Relaxed structures: amorphous SiO2/HfO2 with an oxide layer of 50% Sc and 50% Ti

Each slab has the added oxide between SiO2 below and HfO2 above. Learned potentials melted, quenched and relaxed it. DFT then relaxed only its middle, for up to 12 steps.

A slab (Hf24O110Sc4Si24Ti4), relaxed in r2SCAN:
166
Lattice="10.5 0 0 0 10.5 0 0 0 29" pbc="T T F"
O 5.556 5.339 5.404
O 2.915 6.08 5.431
O 3.831 10.454 5.443
O 4.749 7.971 5.524
O 6.627 9.704 5.547
O 1.243 9.675 5.678
Si 4.431 6.442 5.909
O 9.223 9.119 5.946
O 7.293 3.114 5.956
Si 5.069 9.499 5.983
O 1.045 4.351 6.064
O 0.517 7.113 6.063
Si 2.395 0.167 6.241
O 1.891 1.73 6.296
Si 1.555 5.878 6.32
O 9.864 2.401 6.367
Si 6.113 4.17 6.402
Si 0.204 8.68 6.454
Si 7.862 9.688 6.624
Si 0.844 2.901 6.801
Si 8.362 2.306 6.933
O 4.822 3.277 6.874
O 8.015 0.734 7.112
O 4.457 6.346 7.523
O 5.171 9.845 7.582
O 6.718 4.893 7.741
O 2.683 10.059 7.728
O 7.599 8.615 7.839
O 1.917 5.953 7.901
O 0.293 8.938 8.061
O 8.348 3.036 8.404
O 0.941 3.118 8.414
Si 4.509 2.993 8.454
Si 3.371 5.82 8.586
Si 4.021 10.445 8.563
O 3.85 1.557 8.653
Si 7.117 3.914 8.985
O 3.652 4.265 9.003
O 5.869 2.971 9.35
Si 7.685 8.816 9.451
Si 10.48 9.366 9.586
O 8.925 9.833 9.645
O 1.021 0.069 9.785
O 3.379 6.641 9.925
O 7.768 7.324 10.033
O 3.991 9.723 9.977
Si 0.962 3.342 10.071
O 7.709 4.77 10.245
O 6.525 9.546 10.357
O 1.571 4.77 10.594
O 1.969 2.246 10.734
O 0.086 8.36 10.847
O 10.042 3.076 10.868
Si 7.906 6.134 11.121
Si 5.079 9.382 11.094
Si 1.412 0.787 11.159
Si 2.638 5.856 11.152
O 4.855 7.912 11.709
O 2.516 0.034 12.033
O 4.05 5.283 11.951
O 9.238 6.474 12.008
O 2.014 7.035 11.969
O 0.083 0.831 12.066
O 8.079 1.581 12.218
Si 9.59 2.13 12.169
O 6.653 6.076 12.177
Si 9.85 8.024 12.289
O 5.165 10.437 12.319
Si 5.135 6.489 12.425
O 8.547 8.962 12.535
Sc 7.286 10.388 12.784
O 3.848 2.52 13.539
Hf 3.485 0.49 13.602
O 9.964 2.762 13.62
O 0.348 8.264 13.602
Sc 2.457 7.518 13.756
O 2.271 5.343 13.894
Ti 3.86 4.196 14.042
O 4.695 6.659 13.974
O 2.962 9.311 14.499
O 6.359 9.829 14.578
O 1.737 0.997 14.699
O 5.529 4.47 14.831
Sc 0.858 9.617 15.243
Hf 0.259 2.186 15.317
O 7.347 7.381 15.535
O 9.78 0.453 15.62
Ti 1.589 5.308 15.596
O 2.983 3.955 15.711
O 0.228 4.234 15.688
Ti 5.782 6.006 15.743
O 1.858 7.278 15.733
Si 6.373 8.716 15.699
O 5.041 7.817 16.169
O 6.992 9.352 17.097
O 7.097 5.522 17.165
O 4.579 5.558 17.176
O 1.775 9.563 17.19
O 1.86 2.058 17.346
O 7.248 2.265 17.323
O 9.742 2.399 17.286
O 9.648 8.952 17.269
Sc 8.469 0.545 17.408
Hf 3.066 7.767 17.372
O 4.337 2.052 17.548
O 2.072 5.591 17.492
O 9.621 5.758 17.509
Hf 8.406 7.395 17.55
O 4.16 9.541 17.59
Hf 3.135 3.776 17.756
Hf 8.368 3.941 17.764
Ti 3.06 0.551 18.005
Hf 0.426 9.226 18.845
Hf 5.879 2.138 18.883
Hf 0.497 2.194 18.91
Hf 5.733 5.713 18.887
Hf 0.577 5.751 18.928
O 6.923 7.474 18.919
O 1.66 7.582 18.883
Hf 5.733 9.264 18.885
O 6.92 0.403 19.051
O 9.664 0.473 19.178
O 1.64 3.889 19.17
O 6.935 3.985 19.188
O 4.38 7.425 19.203
O 1.737 0.458 19.294
O 4.408 4.038 19.335
O 4.395 0.507 19.443
O 9.63 3.936 19.366
O 9.649 7.493 19.371
O 0.281 2.221 21.01
O 5.532 2.221 21.008
O 0.283 5.722 21.012
O 5.533 5.723 21.01
O 0.286 9.216 21.015
O 5.533 9.219 21.011
O 3.005 2.229 21.204
O 8.254 2.22 21.202
O 3.003 5.732 21.206
O 8.255 5.724 21.206
O 3.005 9.227 21.205
O 8.257 9.221 21.205
Hf 4.12 0.477 21.491
Hf 9.371 0.472 21.493
Hf 4.12 3.98 21.492
Hf 9.37 3.973 21.492
Hf 4.122 7.478 21.494
Hf 9.374 7.473 21.497
Hf 1.534 2.228 22.594
Hf 6.782 2.221 22.592
Hf 1.534 5.728 22.598
Hf 6.785 5.722 22.595
Hf 1.537 9.226 22.599
Hf 6.786 9.221 22.595
O 0.239 0.477 22.967
O 2.681 0.479 23.016
O 5.487 0.475 22.966
O 7.93 0.471 23.017
O 0.238 3.978 22.968
O 2.681 3.979 23.018
O 5.489 3.976 22.966
O 7.93 3.97 23.016
O 0.243 7.472 22.973
O 2.686 7.48 23.025
O 5.493 7.473 22.968
O 7.935 7.473 23.023

A slab (Hf24O110Sc4Si24Ti4), relaxed in r2SCAN:
166
Lattice="10.5 0 0 0 10.5 0 0 0 29" pbc="T T F"
O 7.792 6.409 5.392
O 9.318 0.576 5.505
O 6.5 4.325 5.545
O 5.131 6.697 5.5
O 0.735 9.336 5.529
O 4.4 3.028 5.582
O 9.634 3.344 5.676
O 7.236 1.981 5.83
O 1.735 3.892 5.767
O 2.828 7.731 5.789
O 10.344 5.91 5.883
Si 6.416 5.857 5.966
Si 5.953 2.95 6.147
O 9.013 8.357 6.145
Si 8.843 1.992 6.166
Si 9.833 9.723 6.242
Si 0.259 4.372 6.286
Si 9.035 6.769 6.347
Si 2.049 9.017 6.387
Si 3.193 3.701 6.495
O 2.794 10.474 6.494
Si 3.943 6.858 6.602
O 3.531 5.275 6.976
O 3.059 2.506 7.617
O 6.294 5.914 7.596
O 9.304 1.963 7.735
O 5.747 2.725 7.736
Si 2.815 0.906 7.847
O 4.352 7.884 7.839
O 9.842 10.011 7.842
O 0.318 4.396 7.914
O 8.743 6.346 7.92
O 1.593 8.544 7.869
O 1.346 0.961 8.538
Si 10.226 0.905 8.569
O 3.918 0.04 8.732
Si 7.461 5.685 8.698
O 7.516 4.09 9.015
O 1.962 6.052 9.086
Si 4.345 9.001 9.096
Si 6.233 3.063 9.22
Si 1.819 7.673 9.217
Si 0.928 4.821 9.316
O 6.49 1.592 9.806
O 0.379 7.681 9.921
O 5.771 9.368 9.857
O 3.115 8.339 9.976
O 9.682 1.068 10.077
O 1.779 3.654 10.076
O 5.076 3.8 10.102
O 7.349 6.401 10.156
O 10.12 4.917 10.283
Si 6.134 0.28 10.718
O 0.626 9.757 11.203
Si 0.039 8.251 11.37
O 7.58 0.283 11.546
Si 8.89 1.239 11.477
O 4.374 5.956 11.532
O 8.765 2.87 11.641
Si 1.838 3.209 11.615
Si 4.672 4.36 11.569
O 8.958 8.001 11.59
O 4.881 0.487 11.683
O 1.748 1.615 11.732
Si 9.601 4.262 11.67
Si 7.937 6.735 11.653
O 3.253 3.679 12.236
Si 0.955 0.338 12.338
O 8.717 5.432 12.306
O 0.565 3.911 12.489
O 0.913 7.604 12.54
O 9.904 0.786 12.732
O 5.672 3.939 12.736
O 6.753 7.085 12.674
Ti 4.975 6.883 13.022
O 4.371 8.518 13.349
Sc 3.969 10.444 13.295
O 1.863 10.219 13.51
Ti 1.032 7.949 14.345
O 4.836 1.414 14.426
Sc 4.572 3.605 14.351
O 4.423 5.79 14.409
O 1.196 6.1 14.63
O 0.605 2.148 14.714
Ti 0.808 3.885 14.783
O 10.184 8.949 14.881
O 8.03 0.889 14.97
Sc 9.929 0.473 15.098
O 2.584 3.953 15.526
O 2.451 8.202 15.634
O 5.965 3.417 15.743
Sc 2.886 6.091 15.711
Hf 6.361 1.424 15.761
O 9.884 4.248 15.785
O 5.244 0.244 17.055
O 0.062 0.189 17.186
O 1.601 5.718 17.32
O 7.615 2.429 17.444
O 4.261 5.225 17.377
O 7.664 5.028 17.491
O 4.226 2.678 17.645
Hf 9.288 3.778 17.602
O 7.854 7.882 17.627
O 4.356 8.028 17.592
Hf 2.459 8.861 17.556
O 7.865 10.281 17.585
O 0.769 2.909 17.684
O 0.586 8.168 17.74
Hf 5.95 3.934 17.788
Hf 2.567 3.907 17.898
Hf 6.164 9.091 17.945
Ti 9.446 9.194 18.084
O 2.585 0.129 18.453
Hf 0.716 1.27 18.886
O 9.688 5.272 18.926
Hf 4.329 1.207 18.978
Hf 7.822 6.413 19.005
Hf 0.827 6.502 19.009
Hf 7.754 1.152 19.09
Hf 4.285 6.46 19.054
O 5.978 5.309 19.302
O 6.049 2.533 19.448
O 9.431 2.472 19.381
O 2.544 7.823 19.396
O 5.993 10.451 19.438
O 2.518 2.417 19.502
O 2.61 5.202 19.479
O 6.058 7.768 19.511
O 9.489 7.759 19.529
O 9.565 10.412 19.453
O 0.78 6.618 21.146
O 4.28 6.619 21.146
O 7.781 6.619 21.148
O 0.78 1.366 21.154
O 4.277 1.367 21.154
O 7.778 1.368 21.155
O 0.78 3.893 21.344
O 4.277 3.893 21.341
O 7.778 3.895 21.343
O 0.779 9.145 21.343
O 4.285 9.146 21.343
O 7.783 9.147 21.34
Hf 2.528 2.776 21.636
Hf 6.027 2.779 21.633
Hf 9.528 2.778 21.635
Hf 2.532 8.03 21.626
Hf 6.033 8.03 21.627
Hf 9.53 8.03 21.629
Hf 0.78 0.113 22.738
Hf 4.282 0.113 22.737
Hf 7.781 0.114 22.737
Hf 0.781 5.366 22.731
Hf 4.279 5.366 22.729
Hf 7.78 5.366 22.731
O 2.527 1.406 23.112
O 6.025 1.411 23.11
O 9.531 1.409 23.11
O 2.528 6.659 23.099
O 6.03 6.662 23.101
O 9.532 6.66 23.103
O 2.53 4.216 23.161
O 6.027 4.221 23.155
O 9.528 4.218 23.158
O 2.532 9.464 23.157
O 6.035 9.467 23.159
O 9.528 9.465 23.162

A slab (Hf24O110Sc4Si24Ti4), relaxed in r2SCAN:
166
Lattice="10.5 0 0 0 10.5 0 0 0 29" pbc="T T F"
O 3.676 7.601 5.322
O 5.307 5.463 5.537
O 3.082 10.198 5.455
O 2.122 2.226 5.618
O 2.661 4.949 5.612
O 0.123 4.007 5.813
O 5.762 9.239 5.828
Si 3.829 6.07 5.919
O 0.396 0.261 6.046
Si 4.127 9.036 6
O 7.866 4.524 6.07
O 7.292 7.121 6.062
O 8.358 9.813 6.125
Si 1.979 0.696 6.194
O 8.884 2.026 6.171
Si 1.704 3.715 6.175
Si 6.698 5.622 6.418
Si 9.169 3.607 6.495
Si 7.172 8.71 6.494
Si 9.377 0.523 6.624
O 3.804 6.419 7.501
O 4.008 9.13 7.617
O 2.336 0.606 7.789
O 1.901 3.538 7.777
O 6.119 5.39 7.969
O 9.402 3.874 8.081
O 7.287 8.563 8.128
O 9.405 0.626 8.251
O 8.967 6.445 8.364
Si 3.455 10.267 8.613
Si 4.685 5.792 8.693
Si 9.754 5.168 8.986
O 0.86 5.498 9.038
Si 8.414 7.812 9.039
O 4.608 0.813 9.135
Si 2.065 4.377 9.144
O 3.659 4.676 9.303
O 9.702 8.793 9.277
Si 9.627 10.367 9.653
O 4.944 6.859 9.815
O 2.98 9.394 9.898
O 7.63 7.647 10.404
O 0.425 0.383 10.46
O 1.713 3.52 10.468
O 9.184 4.945 10.521
O 8.357 0.164 10.625
Si 4.894 1.278 10.645
Sc 5.778 8.308 10.645
O 3.357 1.489 11.09
O 5.893 0.072 11.195
O 5.61 2.637 11.206
Si 2.866 8.814 11.445
Si 2.452 2.721 11.648
O 1.904 7.497 11.57
Si 7.411 0.066 11.908
Si 0.839 0.438 12.044
O 4.335 8.492 11.97
Si 9.1 5.317 12.1
O 2.12 9.985 12.298
O 1.28 1.964 12.466
O 3.518 3.668 12.463
O 10.478 6.016 12.531
O 7.859 6.307 12.543
O 7.405 9.076 12.603
Si 5.005 3.034 12.699
O 7.49 1.333 12.896
Si 1.292 6.872 12.944
O 8.845 3.96 13.022
O 10.132 10.463 12.98
Si 7.731 7.674 13.402
O 4.657 1.636 13.474
O 6.1 3.84 13.589
O 2.317 5.775 13.624
Ti 7.868 2.764 13.951
O 1.109 7.979 14.082
O 9.059 7.729 14.337
O 6.607 7.516 14.565
O 4.064 9.255 14.633
Sc 10.336 9.376 14.575
Ti 4.529 0.475 14.831
O 9.044 1.687 15.039
O 6.173 0.199 15.306
Ti 2.88 5.557 15.289
O 1.681 2.696 15.407
O 3.939 3.957 15.607
Sc 6.036 4.826 15.567
O 4.454 6.448 15.608
Ti 5.103 8.19 15.693
O 7.158 2.989 15.798
O 8.512 9.62 15.933
O 0.79 10.386 16.103
Hf 0.076 1.816 16.204
O 7.88 5.546 16.172
Si 3.004 2.819 16.298
Hf 8.298 7.585 16.268
O 3.743 1.356 16.39
Hf 7.603 0.827 16.608
O 1.66 5.702 16.558
O 6.565 7.917 17.078
O 9.939 3.496 17.198
O 4.415 8.857 17.228
O 5.954 4.699 17.599
O 9.481 0.84 17.68
O 2.487 3.364 17.766
Hf 7.98 4.106 17.799
O 6.056 0.033 17.934
O 9.54 8.142 17.855
O 2.104 8.855 18.028
Hf 0.707 4.824 18.138
Hf 0.306 9.866 18.098
Sc 3.519 10.449 18.084
O 7.404 2.17 18.301
O 9.312 5.525 18.524
O 1.69 0.926 18.634
Hf 5.889 8.533 18.894
O 4.382 6.974 19.235
O 4.299 1.538 19.301
O 0.96 6.512 19.301
Hf 5.589 5.333 19.434
Hf 6.265 1.134 19.544
O 7.29 7.107 19.504
Hf 2.531 2.513 19.63
Hf 2.483 7.779 19.592
Hf 9.367 7.192 19.652
O 0.899 3.782 19.839
O 7.324 4.313 19.831
O 4.042 4.153 19.948
O 4.06 9.399 19.865
O 7.234 9.791 19.924
O 0.427 8.962 19.967
O 2.307 0.462 21.531
O 5.807 0.465 21.525
O 9.298 0.464 21.527
O 2.309 5.714 21.535
O 5.811 5.716 21.537
O 9.3 5.715 21.539
O 2.312 3.185 21.724
O 5.808 3.188 21.729
O 9.306 3.188 21.727
O 2.31 8.435 21.727
O 5.813 8.434 21.73
O 9.309 8.434 21.727
Hf 0.56 4.301 22.016
Hf 4.06 4.301 22.018
Hf 7.558 4.305 22.021
Hf 0.559 9.55 22.012
Hf 4.062 9.549 22.011
Hf 7.559 9.551 22.011
Hf 2.309 1.712 23.114
Hf 5.808 1.71 23.114
Hf 9.306 1.714 23.113
Hf 2.311 6.964 23.119
Hf 5.811 6.964 23.123
Hf 9.309 6.965 23.123
O 0.552 0.417 23.483
O 4.061 0.415 23.484
O 7.554 0.418 23.485
O 0.56 2.858 23.536
O 4.057 2.857 23.543
O 7.557 2.86 23.543
O 0.561 5.668 23.491
O 4.06 5.667 23.493
O 7.557 5.668 23.501
O 0.56 8.11 23.541
O 4.06 8.109 23.541
O 7.562 8.113 23.545

A slab (Hf24O110Sc4Si24Ti4), relaxed in r2SCAN:
166
Lattice="10.5 0 0 0 10.5 0 0 0 29" pbc="T T F"
O 2.317 4.683 5.267
O 10.159 4.002 5.429
O 4.77 3.497 5.46
O 4.715 6.122 5.538
O 7.372 3.883 5.819
Si 3.841 4.795 5.859
O 1.594 2.268 6.041
Si 1.159 3.825 6.056
O 6.919 7.622 6.071
O 6.469 1.469 6.293
Si 6.066 3.047 6.343
O 2.811 0.039 6.413
Si 8.874 3.632 6.381
O 8.157 9.908 6.414
Si 5.41 7.195 6.548
O 4.389 8.449 6.615
O 8.982 2.022 6.674
O 9.612 7.793 6.828
Si 7.846 0.887 6.97
Si 8.081 8.376 6.955
Si 2.26 1.358 7.189
Si 3.17 9.232 7.306
O 3.602 4.779 7.458
O 1.856 8.238 7.473
O 1.033 4.197 7.642
O 8.996 4.578 7.704
O 5.712 3.369 7.915
Si 0.318 7.854 7.949
O 3.384 2.216 8.002
O 5.585 6.609 8.062
O 1.217 0.791 8.292
Si 4.162 3.597 8.401
O 7.567 8.204 8.514
O 7.768 0.681 8.556
Si 10.361 4.846 8.556
O 0.245 6.421 8.722
O 3.718 9.927 8.683
O 10.392 9.069 8.925
Si 6.563 7.151 9.251
Si 0.539 10.451 9.473
O 4.082 3.953 9.937
O 7.434 6.052 10.048
Si 8.233 0.959 10.06
O 10.431 4.247 10.051
O 9.814 0.743 10.159
Si 3.228 9.637 10.212
O 5.637 7.759 10.422
O 3.126 8.03 10.512
O 1.735 10.202 10.522
O 7.329 1.345 11.205
O 4.305 10.366 11.165
Si 4.637 4.273 11.416
Si 4.359 7.384 11.37
O 6.25 4.268 11.517
Si 10.162 4.298 11.65
Si 7.318 5.498 11.592
O 4.14 5.816 11.717
O 8.828 5.119 11.972
O 9.857 2.771 12.086
O 4.031 3.092 12.347
O 0.856 4.917 12.608
O 4.454 8.294 12.712
Si 4.651 9.913 12.695
O 6.83 6.484 12.767
O 6.038 10.415 13.285
O 3.487 0.149 13.603
Si 9.598 2.354 13.631
Ti 3.412 2.044 13.701
O 0.018 1.078 13.92
O 8.078 2.301 14.236
Si 1.031 4.529 14.212
O 2.292 3.471 14.314
O 10.137 3.688 14.482
Ti 6.687 6.587 14.638
Hf 6.744 0.806 14.923
O 4.7 2.132 14.914
O 5.119 7.149 15.062
O 8.468 10.316 15.215
O 1.35 5.609 15.383
O 7.939 7.722 15.419
O 2.303 1.27 15.632
O 6.813 5.021 15.611
O 2.575 8.985 15.736
Hf 0.39 0.412 15.761
Sc 3.209 6.981 15.934
Ti 3.598 10.381 15.933
O 5.499 9.937 16.042
Sc 8.247 3.6 16.075
Si 8.607 8.98 16.126
Sc 3.357 3.373 16.209
O 3.961 5.174 16.262
O 10.227 8.924 16.358
O 10.091 1.975 16.631
O 6.889 1.828 16.674
O 9.471 4.939 16.699
Sc 5.629 5.43 17.45
Hf 0.583 5.349 17.609
O 4.406 7.406 17.565
O 7.925 9.391 17.569
O 3.596 0.162 17.746
O 4.686 3.276 17.721
O 1.94 7.041 17.748
O 0.948 0.118 17.824
O 2.037 3.62 17.758
Hf 5.838 8.831 17.923
O 7.241 3.799 18.069
O 6.871 7.035 18.072
Ti 6.092 2.217 18.328
Hf 0.678 2.039 18.431
Hf 0.666 8.682 18.373
O 10.037 6.858 18.524
O 6.063 0.282 18.736
O 10.378 3.964 18.977
O 4.583 5.394 19.291
O 9.555 1.596 19.433
Hf 3.347 7.097 19.388
Hf 8.184 0.058 19.463
Hf 3.39 3.744 19.478
Hf 8.318 7.244 19.464
Hf 8.547 3.617 19.594
O 4.606 8.808 19.62
O 9.637 9.127 19.552
Hf 3.972 0.261 19.666
O 4.697 2.125 19.833
O 2.121 1.885 19.9
O 2 8.76 19.885
O 7.251 2.013 19.967
O 2.111 5.398 19.952
O 7.155 8.853 20.027
O 7.719 5.411 20.062
O 3.212 0.148 21.623
O 8.463 0.141 21.631
O 3.21 3.65 21.627
O 8.46 3.647 21.63
O 8.457 7.146 21.629
O 3.205 7.157 21.625
O 0.686 0.149 21.818
O 5.937 0.148 21.823
O 5.937 3.648 21.824
O 0.684 3.65 21.819
O 5.932 7.148 21.821
O 0.681 7.151 21.818
Hf 1.802 1.899 22.108
Hf 7.052 1.897 22.116
Hf 1.798 5.402 22.109
Hf 7.049 5.4 22.115
Hf 1.801 8.9 22.107
Hf 7.05 8.898 22.114
Hf 4.465 0.147 23.208
Hf 9.72 0.145 23.21
Hf 4.465 3.647 23.211
Hf 9.717 3.647 23.212
Hf 4.462 7.15 23.209
Hf 9.715 7.148 23.211
O 0.366 1.897 23.631
O 3.173 1.901 23.58
O 5.613 1.897 23.637
O 8.426 1.9 23.586
O 0.363 5.399 23.634
O 3.17 5.404 23.58
O 5.61 5.399 23.637
O 8.423 5.4 23.585
O 0.365 8.899 23.634
O 3.172 8.904 23.581
O 5.613 8.896 23.636
O 8.423 8.897 23.587

A slab (Hf24O110Sc4Si24Ti4), relaxed in r2SCAN:
166
Lattice="10.5 0 0 0 10.5 0 0 0 29" pbc="T T F"
O 1.498 8.148 5.237
O 9.318 9.075 5.339
O 4.139 8.991 5.367
O 6.758 9.815 5.606
O 3.448 6.298 5.657
Si 2.994 7.885 5.84
Si 0.307 8.926 6.028
O 0.81 10.486 6.131
Si 5.265 9.789 6.293
Si 8.231 9.89 6.265
O 5.073 0.924 6.467
O 8.931 0.849 6.657
O 4.364 3.748 6.698
O 0.397 2.699 6.909
Si 3.603 5.219 6.918
Si 0.012 1.104 7.02
Si 4.455 2.186 7.304
O 2.082 4.79 7.348
O 2.825 8.132 7.448
O 10.45 8.149 7.447
O 2.952 1.601 7.503
O 5.263 8.869 7.67
O 8.076 9.159 7.698
Si 1.056 3.74 8.018
O 4.382 6.175 8.026
O 8.307 6.559 8.118
Si 4.171 7.804 8.306
Si 9.045 8.014 8.276
O 0.596 0.721 8.518
O 5.297 2.321 8.703
Si 2.056 1.378 8.836
O 6.665 4.502 8.819
O 10.365 4.466 8.825
O 1.798 2.926 9.238
Si 7.511 5.795 9.34
Si 6.478 3.043 9.503
O 7.864 2.162 9.554
O 3.755 8.169 9.827
O 9.251 8.306 9.85
O 2.83 0.484 9.941
O 6.497 6.831 10.095
Si 10.021 4.531 10.41
O 8.557 5.229 10.451
O 9.525 0.352 10.691
Si 8.842 1.8 10.82
O 1.007 9.073 10.815
Ti 2.754 9.382 10.775
Si 9.9 9.303 10.945
O 9.918 3.006 10.989
O 5.975 3.125 11.037
O 0.565 5.427 11.269
Si 6.162 7.109 11.675
O 5.51 8.575 11.907
O 7.944 1.766 12.172
Si 6.377 2.229 12.329
O 5.212 5.942 12.278
O 9.391 8.858 12.411
O 5.458 0.907 12.479
O 7.544 6.996 12.492
O 3.079 9.465 12.617
Si 0.796 5.891 12.826
O 3.904 3.478 13.021
O 1.902 7.084 12.963
Si 8.805 7.609 13.254
Ti 5.172 9.778 13.257
O 9.886 6.427 13.409
O 6.515 3.254 13.576
Ti 5.188 4.673 13.585
O 1.182 4.573 13.666
Si 2.336 8.464 13.765
O 2.224 1.744 14.144
O 6.612 9.522 14.16
Ti 2.606 3.604 14.253
O 1.131 9.157 14.516
O 8.723 0.385 14.628
O 3.738 8.175 14.63
O 3.704 5.132 14.817
O 8.348 7.942 14.798
Sc 8.39 2.449 14.924
O 6.128 5.504 15.02
O 4.545 0.768 15.224
Si 7.965 9.612 15.349
Si 2.984 1.354 15.536
O 8.84 4.338 15.729
Sc 0.226 0.084 15.757
Hf 4.504 6.711 15.801
O 6.751 2.271 16.065
O 2.998 2.89 16.148
O 9.933 2.057 16.186
Hf 7.777 5.993 16.158
Si 5.793 0.991 16.302
O 2.142 0.366 16.413
O 6.724 10.152 16.43
O 6.195 7.415 16.539
O 9.248 9.404 16.491
O 3.699 6.827 17.597
O 5.119 1.409 17.718
Hf 9.597 3.409 17.671
O 8.507 6.95 17.745
O 0.763 4.626 17.862
O 7.508 4.696 17.85
O 0.817 7.309 18.06
O 4.259 9.459 18.131
Sc 2.388 3.358 18.23
O 4.408 4.212 18.188
Sc 6.077 8.572 18.208
O 0.852 9.786 18.17
Hf 9.652 8.591 18.418
Hf 6.175 3.183 18.485
Hf 2.504 8.417 18.457
O 8.121 2.19 18.566
O 7.814 9.43 18.582
O 0.441 2.249 18.654
O 2.814 1.754 19.381
O 6.015 6.948 19.389
Hf 4.383 0.505 19.543
Hf 4.289 5.772 19.511
Hf 0.756 5.884 19.525
Hf 1.02 0.671 19.618
Hf 7.893 5.952 19.562
Hf 7.692 0.561 19.69
O 9.497 4.597 19.872
O 2.638 7.071 19.893
O 5.986 1.823 19.969
O 2.478 4.559 19.965
O 9.552 7.203 19.981
O 9.641 10.199 20.041
O 6.154 4.528 20.072
O 2.604 9.789 20.073
O 6.001 9.796 20.099
O 0.825 0.488 21.712
O 4.31 0.481 21.707
O 7.83 0.483 21.712
O 0.827 5.737 21.707
O 4.327 5.733 21.71
O 7.808 5.736 21.712
O 0.821 3.214 21.91
O 4.319 3.204 21.893
O 7.815 3.21 21.899
O 0.825 8.46 21.899
O 4.324 8.456 21.901
O 7.827 8.46 21.909
Hf 2.573 4.327 22.191
Hf 6.065 4.33 22.195
Hf 9.568 4.325 22.192
Hf 2.574 9.578 22.192
Hf 6.073 9.571 22.191
Hf 9.577 9.579 22.198
Hf 0.821 1.741 23.296
Hf 4.317 1.74 23.288
Hf 7.818 1.744 23.29
Hf 0.825 6.994 23.29
Hf 4.322 6.99 23.294
Hf 7.822 6.989 23.296
O 2.569 0.45 23.668
O 6.068 0.449 23.654
O 9.575 0.451 23.669
O 2.575 2.892 23.719
O 6.065 2.89 23.719
O 9.564 2.891 23.718
O 2.575 5.7 23.662
O 6.068 5.698 23.672
O 9.57 5.7 23.658
O 2.572 8.142 23.72
O 6.072 8.14 23.721
O 9.578 8.14 23.721
